Relaxed structures from a DFT study of atomic C adsorbed on Si-terminated PtSi(011) (axes b < a < c)

They can include metastable forms and reference structures, such as a clean host or a free molecule. Learned potentials proposed many of the starting structures, and made any amorphous part.

A slab (CPt48Si48), relaxed in rev-vdW-DF2 with the first 48 atoms held:
97
Lattice="13.2958 0 0 -5.9615 11.8844 0 0 0 22.5" pbc="T T F"
Si 6.135 1.099 6
Si 12.101 1.52 6
Si 1.321 4.07 6
Si 7.286 4.491 6
Si -3.494 7.041 6
Si 2.472 7.462 6
Si 4.988 10.012 6
Si -2.342 10.433 6
Pt 3.877 0.831 6.859
Pt 8.06 2.352 6.859
Pt -0.938 3.802 6.859
Pt 3.245 5.323 6.859
Pt 7.544 6.773 6.859
Pt -1.569 8.294 6.859
Pt 2.729 9.744 6.859
Pt 6.912 11.265 6.859
Pt 10.164 0.376 7.21
Pt 1.167 1.826 7.21
Pt 5.35 3.347 7.21
Pt 9.648 4.797 7.21
Pt 0.535 6.318 7.21
Pt 4.834 7.768 7.21
Pt -4.279 9.289 7.21
Pt 0.019 10.739 7.21
Si 7.906 0.108 8.069
Si 10.422 2.658 8.069
Si 3.091 3.079 8.069
Si 5.607 5.629 8.069
Si -1.723 6.051 8.069
Si 0.793 8.601 8.069
Si 6.758 9.022 8.069
Si -4.021 11.572 8.069
Si 4.608 0.151 9.099
Si 7.124 2.701 9.099
Si -0.206 3.122 9.099
Si 2.31 5.672 9.099
Si 8.275 6.093 9.099
Si -2.505 8.643 9.099
Si 3.461 9.065 9.099
Si 5.977 11.615 9.099
Pt 0.567 0.984 9.958
Pt 4.866 2.433 9.958
Pt 9.049 3.955 9.958
Pt 0.051 5.405 9.958
Pt 4.234 6.926 9.958
Pt 8.533 8.376 9.958
Pt -0.58 9.897 9.958
Pt 3.719 11.347 9.958
Pt 6.948 0.467 10.253
Pt 11.148 1.963 10.256
Pt 2.149 3.443 10.258
Pt 6.364 4.936 10.261
Pt -2.694 6.421 10.253
Pt 1.539 7.895 10.292
Pt 5.806 9.392 10.266
Pt -3.267 10.883 10.269
Si 2.86 1.297 11.117
Si -1.925 4.268 11.057
Si 4.134 4.611 11.126
Si 6.494 7.247 11.11
Si -0.69 7.589 11.116
Si 1.699 10.214 11.129
Si 7.798 10.551 11.125
Si 8.908 1.647 11.16
Si -0.411 1.193 12.249
Si 5.57 1.672 12.303
Si 8.027 4.229 12.297
Si 0.747 4.601 12.281
Si 3.202 7.171 12.31
Si 9.173 7.635 12.26
Si -1.545 10.164 12.287
Si 4.366 10.564 12.291
Pt 10.007 5.482 12.919
Pt 10.514 0.974 13.049
Pt 1.598 2.407 13.019
Pt 5.181 8.391 13.04
Pt -1.172 3.332 13.101
Pt 5.717 3.967 13.066
Pt -3.89 9.91 13.052
Pt 0.433 11.396 13.054
Pt 3.617 0.425 13.197
Pt 3.034 4.877 13.212
Pt 7.197 6.403 13.192
Pt 0.9 6.859 13.189
Pt -1.759 7.897 13.2
Pt 2.405 9.33 13.218
Pt 6.687 10.823 13.204
Pt 7.862 1.988 13.324
Si 1.313 0.18 14.142
Si -1.103 5.699 14.136
Si 3.825 2.716 14.184
Si 9.872 3.15 14.189
Si 4.944 6.142 14.192
Si 7.479 8.671 14.157
Si 0.146 9.136 14.196
Si 2.665 11.626 14.176
C 10.961 4.495 14.756

A slab (CPt48Si48), relaxed in rev-vdW-DF2 with the first 48 atoms held:
97
Lattice="13.2958 0 0 -5.9615 11.8844 0 0 0 22.5" pbc="T T F"
Si 6.135 1.099 6
Si 12.101 1.52 6
Si 1.321 4.07 6
Si 7.286 4.491 6
Si -3.494 7.041 6
Si 2.472 7.462 6
Si 4.988 10.012 6
Si -2.342 10.433 6
Pt 3.877 0.831 6.859
Pt 8.06 2.352 6.859
Pt -0.938 3.802 6.859
Pt 3.245 5.323 6.859
Pt 7.544 6.773 6.859
Pt -1.569 8.294 6.859
Pt 2.729 9.744 6.859
Pt 6.912 11.265 6.859
Pt 10.164 0.376 7.21
Pt 1.167 1.826 7.21
Pt 5.35 3.347 7.21
Pt 9.648 4.797 7.21
Pt 0.535 6.318 7.21
Pt 4.834 7.768 7.21
Pt -4.279 9.289 7.21
Pt 0.019 10.739 7.21
Si 7.906 0.108 8.069
Si 10.422 2.658 8.069
Si 3.091 3.079 8.069
Si 5.607 5.629 8.069
Si -1.723 6.051 8.069
Si 0.793 8.601 8.069
Si 6.758 9.022 8.069
Si -4.021 11.572 8.069
Si 4.608 0.151 9.099
Si 7.124 2.701 9.099
Si -0.206 3.122 9.099
Si 2.31 5.672 9.099
Si 8.275 6.093 9.099
Si -2.505 8.643 9.099
Si 3.461 9.065 9.099
Si 5.977 11.615 9.099
Pt 0.567 0.984 9.958
Pt 4.866 2.433 9.958
Pt 9.049 3.955 9.958
Pt 0.051 5.405 9.958
Pt 4.234 6.926 9.958
Pt 8.533 8.376 9.958
Pt -0.58 9.897 9.958
Pt 3.719 11.347 9.958
Pt 11.177 2.006 10.219
Pt 6.955 0.476 10.286
Pt 2.144 3.439 10.276
Pt 6.365 4.934 10.255
Pt -2.678 6.416 10.264
Pt 1.549 7.909 10.258
Pt 5.819 9.392 10.287
Pt -3.276 10.881 10.272
Si 2.864 1.295 11.123
Si 8.929 1.671 11.114
Si -1.955 4.283 11.12
Si 4.144 4.599 11.125
Si 6.541 7.226 11.111
Si -0.684 7.579 11.128
Si 1.679 10.21 11.118
Si 7.776 10.556 11.215
Si -0.323 1.241 12.245
Si 4.314 10.383 12.223
Si 5.584 1.611 12.296
Si 8.086 4.129 12.342
Si 0.771 4.612 12.281
Si 3.211 7.114 12.295
Si 9.196 7.575 12.279
Si -1.593 10.127 12.289
Pt 10.683 1.177 12.837
Pt 5.772 3.91 13.04
Pt 10.037 5.383 13.044
Pt 0.885 6.892 13.042
Pt 5.228 8.261 12.976
Pt -3.95 9.893 13.041
Pt 1.574 2.409 13.095
Pt 0.38 11.294 13.051
Pt 3.597 0.421 13.204
Pt -1.151 3.486 13.205
Pt 3.054 4.827 13.21
Pt 7.282 6.344 13.2
Pt -1.817 7.843 13.198
Pt 2.339 9.263 13.178
Pt 7.924 1.793 13.279
Pt 6.642 10.794 13.447
C 4.662 11.304 13.919
Si 1.321 0.158 14.214
Si 3.88 2.695 14.197
Si 9.843 3.104 14.189
Si -0.992 5.718 14.18
Si 4.996 6.067 14.166
Si 7.548 8.624 14.245
Si 0.096 9.073 14.193
Si 2.826 11.499 14.227
